Relaxed structures from a DFT study of N on O's site in amorphous In-Ga-Zn oxide (In:Ga:Zn = 1:1:4)

They can include metastable forms and reference structures, such as a clean host or a free molecule. Learned potentials proposed many of the starting structures, and made any amorphous part.

A periodic cell (Ga12In12NO83Zn48, charge +1), relaxed in r2SCAN:
156
Lattice="12.4607 0 0 0 12.4607 0 0 0 12.4607" pbc="T T T"
O 1.986 2.362 0.03
Zn 3.84 3.113 0.035
O 7.561 7.823 0.01
Zn 11.31 8.288 0.019
O 11.357 11.319 0.001
Zn 2.306 0.489 0.114
O 2.534 9.987 0.134
Zn 9.461 10.501 0.125
O 7.867 11.633 0.256
Zn 1.22 5.624 0.397
Zn 7.692 5.889 0.43
In 2.407 8.022 0.457
O 11.501 1.486 0.606
O 3.234 4.911 0.641
Zn 6.956 2.864 0.666
O 4.124 0.147 0.773
Ga 4.52 6.127 1.075
O 0.57 7.436 1.173
In 0.173 3.034 1.26
Ga 11.853 12.39 1.448
O 8.537 1.946 1.487
O 5.243 2.959 1.525
O 5.47 9.95 1.482
Zn 3.721 10.854 1.46
O 10.588 3.974 1.607
O 10.114 9.251 1.564
O 1.208 11.997 1.584
O 6.135 5.765 1.728
Ga 10.554 5.856 1.715
Zn 8.431 8.333 1.769
Zn 8.087 0.157 2.04
O 8.839 6.412 1.977
O 3.553 7.325 2.16
Zn 4.68 1.218 2.305
O 1.016 4.65 2.317
Zn 2.843 3.938 2.397
Zn 5.011 8.567 2.777
O 3.066 2.074 2.944
O 6.231 0.243 3.043
In 9.372 2.982 3.097
Zn 0.493 7.689 3.117
O 11.313 12.003 3.125
Zn 7.355 6.154 3.189
O 7.092 8.611 3.153
O 3.125 10.42 3.217
Ga 1.363 10.994 3.197
Zn 5.761 3.88 3.259
Zn 6.706 10.657 3.276
O 11.31 6.434 3.399
O 0.214 9.595 3.374
O 8.618 11.234 3.415
O 0.181 2.399 3.531
O 7.666 4.142 3.523
In 10.571 10.074 3.479
O 4.018 4.813 3.653
Ga 1.801 1.682 4.156
In 12.367 4.651 4.157
Ga 3.443 6.508 4.155
Zn 11.54 0.934 4.407
O 1.63 6.746 4.388
O 4.806 7.67 4.481
O 1.433 12.353 4.549
O 9.584 1.447 4.574
O 10.391 4.043 4.706
Zn 5.912 1.135 4.788
Zn 3.999 10.884 4.849
O 8.094 6.649 4.909
Zn 10.092 7.023 4.962
O 5.911 10.298 5.097
Zn 8.624 12.268 5.088
O 5.59 3.008 5.155
Zn 8.498 4.76 5.219
In 6.642 8.276 5.248
O 10.523 8.908 5.255
Zn 3.807 3.794 5.452
O 4.411 0.182 5.706
O 2.319 2.537 5.732
O 3.412 5.632 6.135
O 0.451 4.795 6.214
O 2.676 10.428 6.23
O 7.149 0.547 6.255
O 11.941 1.324 6.271
Zn 1.572 6.397 6.345
In 10.134 2.549 6.392
Ga 1.409 11.774 6.353
O 8.445 3.678 6.75
Zn 12.132 9.07 6.746
O 12.317 10.949 6.679
O 9.351 11.411 6.728
Zn 5.839 11.594 6.679
Zn 9.381 9.508 6.822
O 10.032 6.322 6.862
Zn 3.568 1.328 6.969
O 7.76 8.402 7.033
O 6.37 5.444 7.083
In 6.488 3.284 7.171
In 0.809 2.732 7.269
Ga 4.698 6.065 7.366
Zn 8.075 6.325 7.391
O 4.835 7.874 7.366
O 1.262 7.974 7.492
Zn 11.05 12.188 7.541
Zn 11.505 5.266 7.556
O 1.858 0.568 7.686
O 4.428 2.928 7.694
In 3.267 9.181 7.673
Zn 8.263 0.165 7.887
O 11.368 3.418 7.984
O 9.799 1.315 8.136
O 5.199 10.434 8.101
O 10.737 8.942 8.187
Zn 6.328 8.629 8.274
Zn 10.201 7.197 8.726
O 1.828 3.438 9.002
O 4.02 5.595 9.042
O 5.901 0.671 9.116
Ga 3.602 3.782 9.122
O 6.995 3.357 9.259
O 11.859 6.293 9.313
Zn 0.894 0.174 9.359
O 8.506 6.477 9.443
O 11.584 11.715 9.445
N 7.175 12.324 9.441
Ga 10.572 2.423 9.47
In 0.922 7.714 9.653
O 2.945 8.823 9.692
Ga 6.096 10.84 9.663
Zn 11.027 9.952 9.847
O 12.278 1.738 10.044
Zn 8.241 4.561 10.125
O 6.767 9.084 10.081
Ga 5.94 2.203 10.187
Zn 3.69 6.889 10.379
O 10.079 3.938 10.451
O 4.338 3.009 10.631
Zn 8.41 8.001 10.681
Zn 1.091 3.015 10.774
Zn 3.166 10.477 10.757
O 1.857 11.925 10.901
O 9.66 1.458 10.994
Zn 11.315 5.328 10.97
O 0.03 9.048 10.989
Zn 8.11 0.426 11.118
O 9.772 9.251 11.139
Zn 11.259 0.375 11.155
O 1.933 6.737 11.234
O 5.062 10.811 11.196
O 6.516 1.47 11.778
O 0.203 4.292 11.935
Zn 0.703 10.621 11.936
O 7.927 4.206 12.099
O 4.511 7.406 12.075
In 5.902 9.001 12.113
Zn 9.669 2.955 12.36
O 10.716 6.461 12.44
Zn 5.843 12.194 12.454

A periodic cell (Ga12In12NO83Zn48, charge +1), relaxed in HSE06:
156
Lattice="12.4607 0 0 0 12.4607 0 0 0 12.4607" pbc="T T T"
O 1.985 2.356 0.04
Zn 3.832 3.121 0.03
O 10.758 6.454 0.001
Zn 11.29 8.293 0.007
O 11.359 11.333 0
Zn 2.308 0.482 0.125
O 2.531 9.971 0.131
Zn 9.466 10.513 0.119
O 7.872 11.649 0.255
Zn 1.209 5.63 0.408
Zn 7.685 5.897 0.427
In 2.426 8.015 0.455
O 11.506 1.493 0.624
Zn 6.951 2.865 0.66
O 3.229 4.911 0.652
O 4.125 0.124 0.78
Ga 4.519 6.118 1.07
O 0.61 7.429 1.183
In 0.171 3.038 1.256
Ga 11.855 12.392 1.448
O 8.533 1.961 1.496
O 5.24 2.961 1.527
O 5.467 9.914 1.453
Zn 3.729 10.822 1.464
O 10.589 3.973 1.635
O 10.112 9.261 1.56
O 1.2 11.989 1.58
O 6.137 5.793 1.717
Ga 10.564 5.851 1.727
Zn 8.436 8.329 1.746
Zn 8.077 0.167 2.039
O 8.85 6.414 1.963
O 3.58 7.332 2.148
Zn 4.67 1.214 2.293
O 1.001 4.631 2.338
Zn 2.834 3.94 2.408
Zn 5.092 8.513 2.748
O 3.069 2.079 2.968
O 6.227 0.253 3.051
In 9.36 2.981 3.104
Zn 0.516 7.691 3.122
O 7.135 8.656 3.149
O 11.318 12.002 3.121
Zn 7.382 6.115 3.179
O 3.107 10.445 3.22
Ga 1.351 10.999 3.197
Zn 5.747 3.856 3.276
Zn 6.718 10.683 3.3
O 11.326 6.416 3.408
O 0.204 9.601 3.363
O 8.633 11.249 3.418
O 0.184 2.394 3.543
O 7.656 4.131 3.529
In 10.575 10.079 3.465
O 4.015 4.814 3.652
Ga 1.8 1.679 4.167
In 12.33 4.609 4.151
Ga 3.479 6.515 4.155
Zn 11.536 0.936 4.408
O 1.696 6.831 4.4
O 4.902 7.6 4.452
O 9.588 1.454 4.575
O 1.423 12.355 4.555
O 10.373 4.031 4.711
Zn 5.91 1.128 4.817
O 8.111 6.645 4.895
Zn 3.98 10.873 4.854
Zn 10.101 7.03 4.964
O 5.893 10.273 5.088
Zn 8.641 12.268 5.098
O 5.582 3.005 5.174
Zn 8.494 4.756 5.23
In 6.692 8.281 5.213
O 10.511 8.92 5.234
Zn 3.797 3.795 5.449
O 4.401 0.173 5.715
O 2.31 2.535 5.743
O 3.423 5.628 6.135
O 7.149 0.501 6.247
O 0.446 4.806 6.18
O 11.932 1.332 6.278
Zn 1.583 6.401 6.319
O 2.671 10.428 6.253
In 10.125 2.544 6.398
Ga 1.408 11.777 6.355
O 8.421 3.644 6.734
O 12.324 10.952 6.689
O 9.357 11.414 6.744
Zn 5.825 11.57 6.667
Zn 12.14 9.079 6.763
Zn 9.393 9.512 6.816
O 10.03 6.315 6.862
Zn 3.562 1.325 6.977
O 7.749 8.415 7.016
O 6.37 5.47 7.095
In 6.47 3.328 7.183
In 0.802 2.727 7.265
Ga 4.691 6.072 7.371
Zn 8.074 6.358 7.409
O 4.784 7.874 7.399
Zn 11.516 5.263 7.545
O 1.255 7.963 7.508
Zn 11.049 12.191 7.547
O 1.849 0.566 7.686
O 4.435 2.92 7.707
In 3.232 9.175 7.684
Zn 8.261 0.177 7.888
O 11.371 3.416 7.971
O 9.794 1.33 8.14
O 5.191 10.437 8.11
Zn 6.299 8.66 8.234
O 10.734 8.94 8.185
Zn 10.223 7.187 8.718
O 1.826 3.421 8.992
O 4.015 5.582 9.038
O 5.918 0.677 9.127
Ga 3.594 3.777 9.117
O 6.974 3.377 9.261
O 11.872 6.289 9.314
Zn 0.892 0.172 9.366
O 8.519 6.489 9.442
O 11.581 11.72 9.449
N 7.153 12.337 9.439
Ga 10.575 2.426 9.469
In 0.919 7.712 9.665
O 2.919 8.831 9.691
Ga 6.1 10.84 9.662
Zn 11.027 9.953 9.843
O 12.274 1.742 10.044
Zn 8.241 4.564 10.127
O 6.749 9.082 10.062
Ga 5.931 2.213 10.182
O 10.08 3.94 10.443
Zn 3.679 6.88 10.371
O 4.33 3.013 10.626
Zn 8.391 8.024 10.664
Zn 1.09 3.009 10.777
Zn 3.165 10.478 10.764
O 1.853 11.922 10.907
O 9.66 1.464 10.995
Zn 11.32 5.32 10.973
O 0.022 9.044 10.985
Zn 8.102 0.44 11.114
O 9.764 9.258 11.133
Zn 11.256 0.384 11.154
O 1.933 6.747 11.236
O 5.065 10.8 11.189
O 6.503 1.477 11.769
O 0.21 4.288 11.943
Zn 0.703 10.616 11.936
O 7.927 4.212 12.099
O 4.517 7.387 12.06
In 5.888 8.984 12.09
Zn 9.658 2.953 12.363
Zn 5.837 12.192 12.437
O 7.552 7.831 12.454

A periodic cell (Ga12In12NO83Zn48, net moment 1 μB), relaxed in r2SCAN:
156
Lattice="12.4607 0 0 0 12.4607 0 0 0 12.4607" pbc="T T T"
O 1.999 2.346 0.008
Zn 3.822 3.148 0.027
Zn 11.309 8.262 0.008
O 11.334 11.296 0.009
Zn 5.874 12.091 0.024
Zn 2.331 0.474 0.128
O 7.557 7.782 0.074
O 2.525 9.972 0.135
Zn 9.443 10.44 0.132
O 7.884 11.622 0.331
Zn 1.213 5.624 0.385
Zn 7.677 5.844 0.445
Zn 6.92 2.765 0.529
In 2.429 8.005 0.467
O 11.501 1.469 0.595
O 3.214 4.919 0.676
O 4.152 0.105 0.776
Ga 4.524 6.121 1.08
O 0.578 7.433 1.167
In 0.166 3.021 1.258
O 5.488 9.91 1.39
Ga 11.844 12.375 1.445
O 8.494 1.953 1.481
O 5.259 2.92 1.478
Zn 3.741 10.803 1.456
O 10.569 3.955 1.599
O 10.122 9.219 1.585
O 1.198 11.987 1.569
Ga 10.554 5.841 1.732
O 6.123 5.723 1.76
Zn 8.433 8.297 1.774
O 8.831 6.362 2.001
Zn 8.099 0.171 2.08
O 3.572 7.33 2.17
Zn 4.685 1.201 2.297
O 0.998 4.644 2.317
Zn 2.822 3.926 2.418
Zn 5.131 8.497 2.708
O 3.044 2.038 2.891
O 6.22 0.237 3.095
In 9.334 3.009 3.096
Zn 0.514 7.686 3.111
O 11.319 11.998 3.129
Zn 5.76 3.883 3.227
Zn 7.34 6.158 3.229
O 7.14 8.666 3.181
O 3.132 10.471 3.222
Ga 1.364 11.009 3.196
Zn 6.729 10.663 3.286
O 11.323 6.433 3.403
O 0.228 9.597 3.366
O 8.636 11.247 3.433
O 0.165 2.382 3.49
In 10.581 10.067 3.481
O 7.658 4.163 3.584
O 4.008 4.755 3.671
Ga 1.802 1.702 4.149
In 12.38 4.638 4.169
Ga 3.481 6.469 4.161
Zn 11.54 0.945 4.398
O 1.67 6.769 4.373
O 4.958 7.512 4.377
O 1.432 12.372 4.548
O 9.583 1.467 4.559
O 10.4 4.045 4.707
Zn 5.882 1.15 4.84
Zn 3.967 10.986 4.85
O 8.119 6.696 4.923
Zn 10.12 7.042 4.969
O 5.86 10.284 5.058
Zn 8.65 12.289 5.091
O 5.616 3.022 5.154
Zn 8.551 4.82 5.264
In 6.628 8.284 5.302
O 10.569 8.922 5.27
Zn 3.81 3.753 5.554
O 2.228 2.64 5.662
O 4.398 0.237 5.812
O 3.447 5.694 6.112
O 0.44 4.848 6.217
O 2.669 10.456 6.215
O 7.177 0.514 6.294
O 11.945 1.315 6.267
Zn 1.589 6.418 6.326
In 10.141 2.549 6.395
Ga 1.446 11.839 6.363
Zn 5.885 11.541 6.58
O 9.423 11.411 6.685
O 8.466 3.695 6.764
Zn 12.156 9.096 6.759
Zn 9.405 9.507 6.832
O 12.385 10.971 6.75
O 10.039 6.338 6.861
In 6.486 3.364 7.135
O 6.396 5.511 7.12
O 7.751 8.485 7.075
O 4.913 8.004 7.235
In 0.856 2.726 7.26
Ga 4.732 6.19 7.324
Zn 3.821 1.16 7.452
Zn 8.076 6.426 7.458
O 1.278 7.987 7.488
Zn 11.085 12.201 7.547
O 4.374 3.11 7.614
Zn 11.5 5.259 7.558
In 3.259 9.19 7.643
O 1.885 0.615 7.719
Zn 8.319 0.067 7.911
O 11.398 3.402 7.979
O 9.8 1.309 8.133
O 5.14 10.531 8.073
O 10.755 8.935 8.199
Zn 6.315 8.898 8.333
Zn 10.231 7.188 8.747
O 1.832 3.482 9.008
O 3.975 5.743 8.97
O 4.941 0.772 9.11
Ga 3.588 3.929 9.094
O 6.98 3.156 9.202
O 11.884 6.276 9.322
Zn 0.888 0.156 9.369
O 8.585 6.363 9.447
Ga 10.586 2.404 9.466
Ga 5.677 11.574 9.497
O 11.567 11.706 9.47
N 7.518 11.92 9.516
In 0.941 7.707 9.653
O 2.946 8.836 9.667
Zn 10.995 9.942 9.872
O 12.286 1.729 10.049
Ga 5.753 2.137 10.1
Zn 8.207 4.443 10.076
O 6.7 8.699 10.115
O 10.075 3.909 10.444
Zn 3.737 6.963 10.384
O 4.374 3.258 10.637
Zn 8.377 7.894 10.697
Zn 1.106 3.013 10.765
Zn 3.156 10.465 10.768
O 1.84 11.912 10.916
O 9.65 1.45 11.006
Zn 11.301 5.307 10.966
O 0.027 9.039 10.983
Zn 8.176 0.299 11.126
O 5.055 10.851 11.094
Zn 11.254 0.37 11.166
O 1.956 6.737 11.228
O 9.763 9.171 11.158
O 6.481 1.345 11.613
O 0.203 4.279 11.934
Zn 0.69 10.606 11.947
In 5.931 9.003 11.987
O 7.886 4.175 12.056
O 4.508 7.405 12.102
Zn 9.653 2.946 12.355
O 10.728 6.43 12.455

A periodic cell (Ga12In12NO83Zn48, net moment 1 μB), relaxed in HSE06:
156
Lattice="12.4607 0 0 0 12.4607 0 0 0 12.4607" pbc="T T T"
O 1.997 2.341 0.017
Zn 3.815 3.155 0.021
O 10.76 6.425 0.014
O 11.338 11.307 0.009
Zn 5.868 12.084 0.009
Zn 2.33 0.467 0.135
O 7.552 7.787 0.064
O 2.521 9.953 0.133
Zn 9.449 10.453 0.13
O 7.886 11.635 0.328
Zn 1.207 5.626 0.395
Zn 7.674 5.85 0.448
Zn 6.913 2.769 0.527
In 2.449 7.995 0.466
O 11.515 1.471 0.612
O 3.208 4.917 0.689
O 4.15 0.086 0.78
Ga 4.522 6.111 1.077
O 0.619 7.422 1.175
In 0.164 3.025 1.256
O 5.477 9.879 1.354
Ga 11.852 12.374 1.447
O 8.489 1.966 1.488
O 5.253 2.921 1.48
Zn 3.743 10.778 1.457
O 10.569 3.955 1.62
O 10.117 9.23 1.585
O 1.197 11.977 1.57
O 6.125 5.734 1.747
Ga 10.56 5.838 1.744
Zn 8.434 8.294 1.762
O 8.838 6.365 1.997
Zn 8.088 0.178 2.077
O 3.601 7.336 2.159
Zn 4.674 1.196 2.285
O 0.984 4.625 2.339
Zn 2.816 3.926 2.432
Zn 5.186 8.468 2.686
O 3.046 2.041 2.916
O 6.217 0.245 3.101
In 9.322 3.007 3.1
Zn 0.538 7.687 3.113
O 11.326 11.994 3.126
Zn 5.747 3.866 3.24
Zn 7.351 6.132 3.224
O 7.166 8.703 3.181
O 3.12 10.488 3.224
Ga 1.356 11.012 3.199
Zn 6.747 10.687 3.324
O 11.338 6.417 3.41
O 0.221 9.602 3.358
O 8.653 11.263 3.437
O 0.167 2.378 3.5
In 10.587 10.071 3.469
O 7.651 4.154 3.583
O 4.006 4.758 3.672
Ga 1.799 1.699 4.161
In 12.343 4.598 4.162
Ga 3.517 6.477 4.163
O 5.041 7.45 4.349
Zn 11.536 0.947 4.397
O 1.74 6.863 4.384
O 9.587 1.476 4.56
O 1.428 12.371 4.557
O 10.383 4.034 4.707
Zn 5.882 1.145 4.864
O 8.132 6.691 4.914
Zn 3.952 10.973 4.857
Zn 10.127 7.049 4.973
O 5.843 10.261 5.055
Zn 8.667 12.292 5.1
O 5.613 3.021 5.169
Zn 8.542 4.812 5.266
In 6.661 8.285 5.275
O 10.558 8.934 5.252
Zn 3.803 3.751 5.557
O 2.215 2.641 5.673
O 4.393 0.227 5.818
O 3.46 5.692 6.11
O 0.434 4.87 6.176
O 2.668 10.459 6.243
O 7.174 0.479 6.284
O 11.937 1.32 6.271
Zn 1.6 6.427 6.297
In 10.138 2.55 6.398
Ga 1.446 11.84 6.369
Zn 5.871 11.522 6.572
O 8.448 3.668 6.747
O 9.427 11.416 6.698
Zn 12.159 9.106 6.774
Zn 9.408 9.512 6.825
O 12.394 10.975 6.765
O 10.04 6.331 6.863
In 6.475 3.393 7.144
O 6.397 5.525 7.13
O 7.737 8.494 7.056
O 4.876 8.002 7.245
In 0.852 2.71 7.263
Ga 4.73 6.192 7.327
Zn 3.82 1.152 7.458
Zn 11.518 5.259 7.546
Zn 8.076 6.449 7.466
O 1.274 7.98 7.502
Zn 11.082 12.204 7.55
O 4.379 3.106 7.619
In 3.238 9.179 7.649
O 1.876 0.615 7.722
Zn 8.319 0.098 7.903
O 11.409 3.403 7.963
O 9.801 1.33 8.135
O 5.138 10.531 8.079
O 10.748 8.936 8.195
Zn 6.293 8.896 8.317
Zn 10.249 7.178 8.737
O 1.833 3.471 9
O 3.978 5.731 8.968
O 4.944 0.769 9.112
Ga 3.583 3.924 9.087
O 6.963 3.167 9.199
O 11.896 6.277 9.322
Zn 0.886 0.152 9.378
O 8.592 6.38 9.445
Ga 10.593 2.411 9.464
Ga 5.674 11.572 9.494
O 11.562 11.714 9.475
N 7.51 11.939 9.516
In 0.939 7.706 9.661
O 2.929 8.84 9.662
Zn 10.994 9.944 9.866
O 12.285 1.735 10.046
Ga 5.744 2.14 10.093
Zn 8.205 4.449 10.076
O 6.667 8.682 10.104
O 10.076 3.917 10.428
Zn 3.726 6.958 10.375
O 4.364 3.254 10.629
Zn 8.357 7.916 10.684
Zn 1.107 3.01 10.768
Zn 3.158 10.461 10.777
O 1.837 11.904 10.922
O 9.657 1.463 11.011
Zn 11.306 5.303 10.969
O 0.018 9.033 10.975
Zn 8.169 0.329 11.136
O 5.059 10.844 11.084
Zn 11.255 0.383 11.171
O 1.955 6.746 11.227
O 9.754 9.181 11.153
O 6.465 1.354 11.61
O 0.207 4.276 11.943
Zn 0.69 10.597 11.945
In 5.916 8.98 11.971
O 7.889 4.179 12.056
O 4.508 7.382 12.091
Zn 9.64 2.955 12.357
Zn 11.282 8.266 12.451

A periodic cell (Ga12In12NO83Zn48, charge -1), relaxed in r2SCAN:
156
Lattice="12.4607 0 0 0 12.4607 0 0 0 12.4607" pbc="T T T"
Zn 3.795 3.151 0.014
O 10.684 6.417 0.034
Zn 11.315 8.235 0.01
Zn 2.336 0.466 0.114
O 7.553 7.745 0.113
O 2.51 9.97 0.135
Zn 9.415 10.4 0.087
O 7.873 11.596 0.272
Zn 1.212 5.628 0.36
Zn 6.898 2.708 0.462
Zn 7.682 5.795 0.536
In 2.452 7.999 0.472
O 11.407 1.513 0.574
O 3.19 4.915 0.681
O 4.158 0.083 0.754
Ga 4.517 6.105 1.072
O 0.595 7.42 1.159
In 0.115 3.041 1.259
O 5.486 9.852 1.333
O 5.251 2.891 1.439
Zn 3.774 10.768 1.444
Ga 11.799 12.407 1.397
O 8.472 1.96 1.477
O 10.127 9.209 1.549
O 1.157 12.027 1.522
O 10.564 3.976 1.677
O 6.102 5.685 1.771
Ga 10.509 5.855 1.785
Zn 8.435 8.292 1.795
Zn 8.088 0.15 2.014
O 8.784 6.359 2.114
O 3.615 7.345 2.181
Zn 4.679 1.181 2.281
O 0.977 4.648 2.329
Zn 2.782 3.899 2.407
Zn 5.267 8.431 2.667
O 3.028 2.01 2.872
O 6.219 0.223 3.079
In 9.26 3.058 3.111
Zn 0.547 7.684 3.112
Ga 1.332 11.043 3.146
O 11.335 12.005 3.096
Zn 5.754 3.905 3.183
O 7.191 8.719 3.222
O 3.102 10.525 3.195
O 0.228 9.604 3.285
Zn 6.759 10.668 3.344
Zn 7.199 6.274 3.351
O 11.336 6.452 3.428
In 10.589 10.068 3.444
O 8.661 11.271 3.392
O 0.157 2.379 3.482
O 7.62 4.232 3.635
O 3.979 4.71 3.642
Ga 1.794 1.693 4.144
Ga 3.554 6.451 4.149
In 12.331 4.615 4.164
O 5.234 7.225 4.24
Zn 11.513 0.952 4.375
O 1.767 6.865 4.375
O 9.567 1.488 4.526
O 1.414 12.368 4.539
O 10.366 4.066 4.732
Zn 5.878 1.156 4.825
Zn 3.911 11.011 4.839
O 8.094 6.777 5.035
Zn 10.1 7.065 4.99
O 5.788 10.272 5.044
Zn 8.65 12.302 5.061
O 5.604 3.022 5.151
O 10.616 8.927 5.227
Zn 8.532 4.894 5.316
Zn 3.8 3.747 5.534
In 6.518 8.315 5.501
O 2.221 2.623 5.662
O 4.368 0.258 5.79
O 3.471 5.673 6.078
O 7.16 0.485 6.244
O 11.915 1.33 6.246
O 0.444 4.858 6.199
O 2.661 10.436 6.235
Zn 1.622 6.432 6.299
In 10.109 2.549 6.383
Ga 1.446 11.818 6.354
O 9.439 11.427 6.624
Zn 5.848 11.544 6.569
O 8.439 3.68 6.748
O 12.367 10.968 6.699
Zn 12.242 9.087 6.786
Zn 9.491 9.526 6.764
O 10.037 6.337 6.876
O 4.898 8.007 6.985
In 6.462 3.403 7.129
In 0.832 2.724 7.248
O 6.403 5.542 7.17
O 7.81 8.604 7.189
Ga 4.735 6.234 7.306
Zn 3.786 1.198 7.416
Zn 8.037 6.538 7.529
O 1.284 7.956 7.499
Zn 11.066 12.193 7.507
O 4.352 3.144 7.608
Zn 11.504 5.259 7.556
O 1.855 0.617 7.701
In 3.438 9.252 7.678
Zn 8.273 0.048 7.911
O 11.373 3.397 7.983
O 9.765 1.292 8.109
O 5.123 10.569 8.069
O 10.794 8.922 8.175
Zn 10.259 7.187 8.744
Zn 7.118 9.631 8.711
O 3.922 5.789 8.928
O 1.812 3.471 9.006
O 4.862 0.844 9.105
Ga 3.56 3.969 9.08
O 6.971 3.173 9.192
Zn 0.882 0.138 9.354
O 11.882 6.247 9.356
N 7.501 11.51 9.355
O 11.569 11.666 9.42
Ga 10.555 2.364 9.451
O 8.648 6.309 9.469
Ga 5.635 11.68 9.469
In 0.957 7.69 9.64
O 2.955 8.839 9.661
Zn 10.976 9.909 9.859
O 12.256 1.698 10.046
Ga 5.728 2.178 10.086
Zn 8.21 4.417 10.103
O 6.578 8.421 10.062
Zn 3.78 7.008 10.362
O 10.068 3.819 10.514
O 4.366 3.321 10.631
Zn 8.337 7.784 10.738
Zn 1.068 2.999 10.758
Zn 3.164 10.46 10.77
Zn 8.126 0.095 10.877
O 9.568 1.321 10.931
O 1.831 11.899 10.903
Zn 11.246 5.286 10.992
O 0.011 9.019 10.98
Zn 11.2 0.3 11.093
O 9.72 9.124 11.115
O 5.058 10.851 11.056
O 1.978 6.741 11.22
O 6.494 1.296 11.525
O 0.187 4.279 11.935
In 5.945 8.976 11.929
Zn 0.682 10.592 11.939
O 7.866 4.159 12.066
O 4.503 7.389 12.108
Zn 9.627 2.776 12.347
O 11.312 11.296 12.439
Zn 5.884 12.072 12.449
O 1.974 2.338 12.456

A periodic cell (Ga12In12NO83Zn48, charge -1), relaxed in HSE06:
156
Lattice="12.4607 0 0 0 12.4607 0 0 0 12.4607" pbc="T T T"
O 1.973 2.337 0.001
Zn 3.788 3.162 0.007
Zn 2.334 0.464 0.115
O 10.709 6.41 0.051
O 7.546 7.742 0.108
O 2.506 9.953 0.128
Zn 9.422 10.415 0.093
O 7.875 11.608 0.274
Zn 1.204 5.63 0.372
Zn 6.894 2.709 0.46
Zn 7.677 5.792 0.548
In 2.463 7.991 0.466
O 11.415 1.519 0.59
O 3.186 4.917 0.692
O 4.155 0.071 0.755
Ga 4.513 6.103 1.075
O 0.628 7.41 1.166
In 0.109 3.048 1.26
O 5.473 9.833 1.299
O 5.247 2.893 1.437
Zn 3.769 10.754 1.439
Ga 11.809 12.409 1.397
O 8.473 1.972 1.482
O 1.158 12.023 1.526
O 10.114 9.221 1.555
O 10.574 3.982 1.712
O 6.097 5.692 1.771
Ga 10.515 5.856 1.798
Zn 8.428 8.291 1.79
Zn 8.072 0.159 2.019
O 8.791 6.364 2.112
O 3.628 7.353 2.167
Zn 4.67 1.181 2.268
O 0.967 4.629 2.347
Zn 2.779 3.904 2.42
Zn 5.279 8.427 2.656
O 3.034 2.018 2.897
O 6.216 0.23 3.085
In 9.255 3.062 3.114
Zn 0.56 7.685 3.114
Ga 1.33 11.044 3.148
O 11.335 12.004 3.09
Zn 5.747 3.905 3.184
O 7.187 8.723 3.219
O 3.097 10.536 3.193
O 0.225 9.611 3.279
Zn 7.209 6.273 3.352
O 11.344 6.443 3.435
In 10.595 10.074 3.434
Zn 6.781 10.675 3.382
O 8.668 11.281 3.397
O 0.163 2.373 3.489
O 7.618 4.23 3.625
O 3.979 4.722 3.645
Ga 1.794 1.69 4.154
In 12.302 4.591 4.157
Ga 3.569 6.459 4.157
O 5.244 7.225 4.24
Zn 11.509 0.959 4.369
O 1.808 6.925 4.383
O 9.571 1.501 4.524
O 1.419 12.365 4.545
O 10.355 4.059 4.736
Zn 5.878 1.155 4.845
Zn 3.902 10.996 4.844
O 8.091 6.771 5.043
Zn 10.097 7.072 4.995
O 5.78 10.254 5.047
Zn 8.666 12.312 5.066
O 5.606 3.024 5.162
O 10.592 8.938 5.202
Zn 8.52 4.882 5.313
Zn 3.798 3.746 5.532
In 6.513 8.306 5.498
O 2.216 2.62 5.672
O 4.367 0.247 5.796
O 3.478 5.671 6.08
O 7.162 0.46 6.237
O 11.91 1.338 6.247
O 0.44 4.865 6.168
Zn 1.626 6.434 6.279
O 2.668 10.434 6.263
In 10.107 2.551 6.384
Ga 1.453 11.815 6.357
O 9.451 11.434 6.626
Zn 5.842 11.534 6.563
O 8.423 3.654 6.73
Zn 9.492 9.532 6.749
O 12.38 10.969 6.706
Zn 12.252 9.096 6.819
O 10.039 6.333 6.879
O 4.892 7.999 6.984
In 6.455 3.425 7.136
In 0.828 2.716 7.244
O 6.403 5.549 7.177
O 7.8 8.616 7.172
Ga 4.733 6.23 7.308
Zn 3.783 1.195 7.418
Zn 11.517 5.256 7.543
Zn 8.034 6.558 7.534
O 1.265 7.936 7.515
Zn 11.071 12.198 7.503
O 4.359 3.14 7.612
O 1.85 0.613 7.701
In 3.462 9.255 7.686
Zn 8.28 0.053 7.904
O 11.382 3.395 7.97
O 9.767 1.307 8.107
O 5.131 10.566 8.076
O 10.781 8.927 8.172
Zn 10.273 7.178 8.731
Zn 7.104 9.636 8.704
O 3.927 5.777 8.926
O 1.813 3.459 8.996
O 4.867 0.841 9.103
Ga 3.556 3.962 9.072
O 6.956 3.182 9.19
Zn 0.884 0.136 9.359
Ga 10.561 2.366 9.446
O 11.885 6.245 9.357
N 7.502 11.519 9.35
O 11.571 11.669 9.419
O 8.651 6.324 9.47
Ga 5.641 11.684 9.469
In 0.956 7.682 9.641
O 2.952 8.839 9.646
Zn 10.978 9.909 9.853
O 12.255 1.7 10.044
Ga 5.721 2.18 10.078
Zn 8.207 4.423 10.106
O 6.584 8.435 10.067
Zn 3.766 7 10.354
O 10.066 3.815 10.503
O 4.357 3.313 10.621
Zn 8.334 7.795 10.742
Zn 1.067 2.996 10.76
Zn 3.167 10.453 10.773
Zn 8.114 0.107 10.879
O 9.573 1.318 10.927
O 1.832 11.892 10.903
Zn 11.248 5.277 10.995
O 0.011 9.012 10.967
O 5.061 10.845 11.045
Zn 11.202 0.305 11.089
O 9.727 9.128 11.125
O 1.976 6.75 11.215
O 6.481 1.299 11.519
O 0.191 4.276 11.942
In 5.934 8.955 11.922
Zn 0.684 10.583 11.93
O 7.869 4.16 12.068
O 4.504 7.37 12.098
Zn 9.615 2.761 12.34
Zn 11.283 8.238 12.444
O 11.323 11.307 12.438
Zn 5.876 12.06 12.438
